Relaxed point defects in In2TiO5 (Pnma)

Each is one defect in a periodic cell, named by the atoms that it adds and removes. Nearby atoms may have rearranged, and its site needn't be the most stable one. Unless it was free, the lattice is the bulk crystal's, which may come from another functional.

In in place of one O atom (In33O79Ti16, charge +2, atomic moments summing to 0.8 μB), loosely relaxed in r2SCAN:
128
Lattice="7.2766 -7.0005 0 7.2766 7.0005 0 0 0 14.9553" pbc="T T T"
O 6.119 0.936 0.044
O 6.119 4.315 0.046
O 6.215 -2.572 0.062
O 13.485 0.818 0.055
O 11.381 -0.977 0.606
O 4.11 -0.774 0.607
O 4.072 2.627 0.568
In 8.297 -2.433 0.932
In 1.018 0.685 0.938
O 11.762 2.625 0.951
Ti 11.756 -2.678 1.156
Ti 4.329 -2.516 1.161
Ti 11.602 0.765 1.158
Ti 4.478 0.929 1.156
In 7.951 0.926 1.288
In 7.953 4.325 1.288
In 6.44 -4.384 2.051
O 9.969 0.871 2.203
O 9.97 4.377 2.204
O 9.986 -2.697 2.252
O 2.716 0.942 2.254
O 7.758 -0.857 2.577
O 7.757 6.101 2.582
O 5.333 -2.417 2.661
O 12.608 0.662 2.659
O 5.442 0.931 2.679
O 7.766 2.625 2.67
O 5.435 4.319 2.684
In 9.701 -4.377 3.64
In 9.624 -0.911 3.608
In 2.347 -0.842 3.611
In 9.748 2.624 3.583
In 13.316 -0.915 3.893
In 6.04 -0.835 3.889
In 6.065 2.625 3.939
In 6.26 -4.371 4.67
O 8.91 -2.685 4.748
O 1.631 0.934 4.747
O 9.11 0.881 4.801
O 9.112 4.366 4.804
O 11.316 -0.98 4.853
O 4.039 -0.77 4.853
O 4.114 2.623 4.88
O 11.381 2.626 4.938
O 6.387 0.88 5.251
O 6.387 4.368 5.251
O 6.267 -2.369 5.414
O 13.542 0.625 5.411
In 4.249 -2.547 6.213
In 11.526 0.798 6.212
In 11.685 -2.643 6.259
In 4.407 0.89 6.26
Ti 8.083 0.893 6.315
Ti 8.086 4.358 6.317
Ti 8.108 -6.163 6.408
Ti 8.109 -2.584 6.408
O 7.564 -4.374 6.566
O 7.794 2.625 6.831
O 7.876 6.089 6.845
O 7.881 -0.837 6.85
O 9.778 -2.677 7.401
O 2.5 0.927 7.402
O 4.776 -4.374 7.539
O 9.782 0.893 7.452
O 9.782 4.359 7.453
O 4.724 -0.861 7.573
O 12 -0.889 7.571
O 4.757 2.624 7.555
O 6.708 0.87 8.145
O 6.707 4.379 8.145
O 6.842 -6.124 8.169
O 6.844 -2.626 8.169
Ti 6.439 -4.374 8.6
Ti 6.476 -0.879 8.634
Ti 6.51 2.624 8.642
Ti 6.473 6.129 8.631
In 2.899 -0.882 8.753
In 10.174 -0.867 8.75
In 2.948 2.626 8.779
In 10.23 2.625 8.752
O 8.216 -4.375 9.664
O 8.2 -0.856 9.693
O 8.202 2.625 9.692
O 8.2 6.108 9.692
O 3.193 -2.636 10.111
O 10.462 -2.609 10.091
O 3.187 0.859 10.091
O 10.469 0.886 10.11
O 5.519 -4.374 10.16
O 5.522 -0.891 10.179
O 12.798 -0.859 10.176
O 5.497 2.625 10.168
In 8.502 -2.625 11.024
In 1.224 0.875 11.022
In 8.508 0.876 11.024
In 8.508 4.377 11.023
In 4.895 0.875 11.33
In 4.896 4.375 11.328
In 4.896 -2.634 11.355
In 12.173 0.885 11.353
O 9.121 -4.377 12.205
O 1.9 -0.913 12.209
O 9.176 -0.836 12.206
O 9.115 2.626 12.239
O 6.824 -6.147 12.313
O 6.824 -2.605 12.316
O 6.817 0.888 12.307
O 6.817 4.363 12.308
O 4.564 -4.375 12.704
O 11.843 -0.915 12.717
O 4.567 -0.835 12.719
O 4.544 2.625 12.727
In 6.551 -4.377 13.659
Ti 2.885 -0.918 13.724
In 6.532 -0.843 13.678
Ti 10.163 -0.828 13.719
Ti 2.863 2.626 13.707
In 6.585 2.625 13.653
Ti 10.09 2.627 13.739
In 6.532 6.093 13.677
O 10.088 -2.598 14.244
O 3.234 -2.681 14.3
O 2.815 0.85 14.25
O 10.51 0.933 14.3
O 8.398 -0.642 14.792
O 8.399 5.895 14.795
O 8.363 -4.374 14.859
O 8.418 2.625 14.885

In in place of one O atom (In33O79Ti16, charge +4, atomic moments summing to 0.8 μB), relaxed in r2SCAN:
128
Lattice="7.2766 -7.0005 0 7.2766 7.0005 0 0 0 14.9553" pbc="T T T"
O 6.619 -5.879 0.022
O 6.618 -2.873 0.023
O 11.528 -0.954 0.501
O 4.252 -0.798 0.502
O 4.08 2.625 0.611
O 11.532 2.624 0.775
In 8.435 -2.341 1.095
In 1.159 0.589 1.092
Ti 4.097 -2.514 1.166
Ti 11.369 0.762 1.164
Ti 4.54 0.907 1.177
Ti 4.539 4.342 1.178
In 7.853 0.934 1.33
In 7.854 4.316 1.329
In 6.246 -4.379 1.661
O 8.326 -4.376 1.87
O 9.903 0.822 2.241
O 9.905 4.429 2.24
O 10.223 -2.497 2.322
O 2.946 0.747 2.322
O 5.351 -2.511 2.509
O 12.623 0.76 2.508
O 7.78 -0.894 2.617
O 5.645 0.918 2.604
O 5.645 4.334 2.604
O 7.781 6.144 2.616
O 7.816 2.626 2.708
In 9.736 -4.376 3.546
In 9.613 -0.912 3.73
In 2.337 -0.837 3.73
In 9.715 2.626 3.677
In 6.031 -0.883 3.865
In 13.308 -0.864 3.864
In 6.113 2.626 3.979
In 6.265 -4.374 4.505
O 8.916 -2.729 4.727
O 1.638 0.979 4.728
O 9.121 0.885 4.837
O 4.14 2.626 4.826
O 9.12 4.368 4.836
O 11.363 -0.947 4.857
O 4.087 -0.8 4.858
O 11.413 2.627 4.907
O 6.395 0.859 5.238
O 6.394 4.395 5.238
O 6.276 -2.434 5.335
O 13.552 0.686 5.335
In 4.282 -2.566 6.232
In 11.704 -2.64 6.242
In 11.556 0.821 6.229
In 4.428 0.893 6.242
Ti 8.12 -6.13 6.39
Ti 8.121 -2.619 6.389
Ti 8.074 0.88 6.353
Ti 8.075 4.374 6.353
O 7.53 -4.375 6.543
O 7.846 -0.87 6.81
O 7.769 2.627 6.815
O 7.845 6.123 6.811
O 9.791 -2.679 7.387
O 2.514 0.933 7.388
O 4.761 -4.373 7.547
O 9.776 0.884 7.453
O 4.774 2.627 7.539
O 9.777 4.372 7.453
O 4.74 -0.861 7.561
O 12.015 -0.883 7.559
O 6.743 0.866 8.143
O 6.742 4.389 8.143
O 6.858 -6.104 8.167
O 6.859 -2.642 8.166
Ti 6.429 -4.373 8.615
Ti 6.486 -0.892 8.61
Ti 6.517 2.627 8.62
Ti 6.482 6.145 8.61
In 2.906 -0.869 8.738
In 10.184 -0.875 8.738
In 10.205 2.628 8.741
In 2.962 2.628 8.77
O 8.228 -4.373 9.72
O 0.925 -0.882 9.685
O 8.203 -0.863 9.686
O 8.201 2.627 9.695
O 3.172 -2.627 10.105
O 10.454 -2.627 10.107
O 5.503 -0.902 10.144
O 12.777 -0.845 10.144
O 3.179 0.882 10.107
O 10.45 0.883 10.105
O 5.515 -4.373 10.174
O 5.498 2.627 10.152
In 8.494 -2.615 11.01
In 1.218 0.87 11.011
In 8.511 0.874 11.009
In 8.51 4.382 11.009
In 4.849 -2.615 11.344
In 4.936 0.85 11.269
In 12.126 0.867 11.345
In 4.935 4.403 11.269
O 1.901 -0.876 12.219
O 9.176 -0.871 12.22
O 6.777 -6.233 12.252
O 6.777 -2.515 12.252
O 6.827 0.887 12.276
O 9.095 2.627 12.29
O 6.827 4.367 12.276
O 8.882 -4.374 12.478
O 4.581 -4.374 12.701
O 11.833 -0.972 12.734
O 4.557 -0.776 12.733
O 4.518 2.626 12.681
In 6.706 -4.374 13.401
In 6.724 2.627 13.595
Ti 2.869 -0.869 13.723
In 6.555 -0.853 13.691
Ti 10.143 -0.884 13.724
Ti 3.021 2.625 13.712
In 6.555 6.106 13.691
Ti 10.127 2.625 13.764
O 3.216 -2.625 14.245
O 10.491 0.874 14.244
O 9.9 -2.691 14.375
O 2.626 0.939 14.374
O 8.396 -0.606 14.829
O 8.397 5.856 14.827
O 6.127 0.963 14.92
O 8.464 2.625 14.942
O 6.127 4.288 14.92

In in place of one Ti atom (In33O80Ti15, charge -1), loosely relaxed in r2SCAN:
128
Lattice="7.2766 -7.0005 0 7.2766 7.0005 0 0 0 14.9553" pbc="T T T"
O 13.432 0.875 0.039
O 6.166 -2.636 0.052
O 6.171 0.875 0.067
O 6.165 4.387 0.053
O 11.451 -0.874 0.649
O 11.45 2.624 0.649
O 4.19 -0.878 0.662
O 4.191 2.629 0.662
Ti 4.439 -2.628 1.143
Ti 11.714 -2.621 1.144
Ti 11.7 0.876 1.136
Ti 4.436 0.876 1.156
In 8.028 0.875 1.235
In 7.979 -6.126 1.255
In 8.009 -2.632 1.251
In 8.007 4.381 1.251
O 2.71 0.875 2.139
O 10 -2.623 2.211
O 9.999 0.875 2.228
O 10 4.372 2.21
O 7.745 -4.385 2.628
O 7.737 -0.873 2.616
O 12.702 0.875 2.646
O 7.735 2.622 2.616
O 7.745 6.133 2.628
O 5.429 -2.635 2.669
O 5.39 0.875 2.706
O 5.428 4.386 2.67
In 9.719 -4.383 3.555
In 2.443 -0.87 3.554
In 9.665 -0.878 3.593
In 9.665 2.627 3.592
In 6.02 -4.373 3.874
In 6.057 -0.885 3.898
In 13.296 -0.878 3.875
In 6.056 2.635 3.898
O 9.052 4.402 4.749
O 9.05 -2.654 4.75
O 4.148 -0.968 4.822
O 11.361 -0.88 4.846
O 2.136 0.873 4.767
O 9.016 0.875 4.777
O 11.361 2.63 4.845
O 4.147 2.717 4.822
O 6.379 -2.643 5.232
O 13.578 0.875 5.165
O 6.379 4.392 5.232
O 6.322 0.875 5.253
In 4.232 0.875 6.109
In 11.637 0.876 6.215
In 8.087 -6.128 6.32
In 4.422 -2.629 6.251
Ti 8.104 -2.635 6.299
In 11.698 -2.62 6.25
Ti 8.024 0.874 6.33
Ti 8.106 4.38 6.297
O 7.8 -0.898 6.802
O 7.797 2.645 6.804
O 7.735 -4.272 6.945
O 7.732 6.017 6.943
O 9.83 -2.619 7.402
O 9.781 0.876 7.396
O 9.829 4.369 7.401
O 4.749 -4.392 7.541
O 12.027 -0.857 7.541
O 4.762 -0.842 7.518
O 2.588 0.874 7.517
O 4.76 2.593 7.517
O 6.812 0.875 8.128
O 6.691 -6.125 8.252
O 6.627 -2.588 8.255
O 6.625 4.338 8.258
Ti 6.432 -0.847 8.642
Ti 6.43 2.596 8.64
Ti 6.478 -4.362 8.653
In 2.928 -0.873 8.745
In 10.167 -0.87 8.71
In 2.926 2.624 8.743
In 10.165 2.621 8.711
Ti 6.481 6.111 8.651
O 8.204 -4.359 9.725
O 0.928 -0.89 9.724
O 8.19 -0.871 9.708
O 8.188 2.622 9.708
O 3.182 -2.63 10.099
O 10.458 -2.619 10.098
O 10.448 0.876 10.091
O 5.496 -4.374 10.211
O 12.773 -0.875 10.21
O 5.466 -0.836 10.19
O 3.165 0.876 10.164
O 5.466 2.587 10.19
In 8.513 -2.615 11.046
In 1.226 0.875 11.05
In 8.505 0.875 11.048
In 8.513 4.366 11.046
In 4.886 -2.624 11.361
In 4.857 0.877 11.417
In 12.154 0.875 11.355
In 4.885 4.375 11.358
O 6.821 -6.125 12.328
O 9.132 -4.365 12.267
O 6.823 -2.619 12.328
O 1.856 -0.885 12.267
O 9.143 -0.871 12.256
O 6.818 0.876 12.342
O 9.142 2.621 12.256
O 6.822 4.371 12.328
O 4.557 -4.381 12.742
O 4.563 -0.898 12.742
O 11.834 -0.87 12.742
O 4.563 2.65 12.743
In 6.556 -4.376 13.687
In 6.549 -0.877 13.706
In 6.55 2.629 13.707
In 6.555 6.127 13.688
Ti 2.836 -0.878 13.793
Ti 10.127 -0.879 13.786
Ti 2.836 2.627 13.793
Ti 10.126 2.626 13.786
O 3.135 0.875 14.242
O 3.09 -2.626 14.29
O 10.367 -2.625 14.292
O 10.34 0.874 14.295
O 8.395 -4.384 14.891
O 1.118 -0.867 14.891
O 8.39 -0.885 14.893
O 8.391 2.636 14.892
